Relaxed crystal structures

MgZnSiTe4 (I-4), relaxed in r2SCAN:
{"group": "I-4", "cell": {"a": 6.1, "c": 11.797}, "sites": [["Mg", "2a", 0, 0, 0], ["Zn", "2c", 0, 0.5, 0.25], ["Si", "2b", 0, 0, 0.5], ["Te", "8g", 0.2151, 0.243, 0.6342]]}
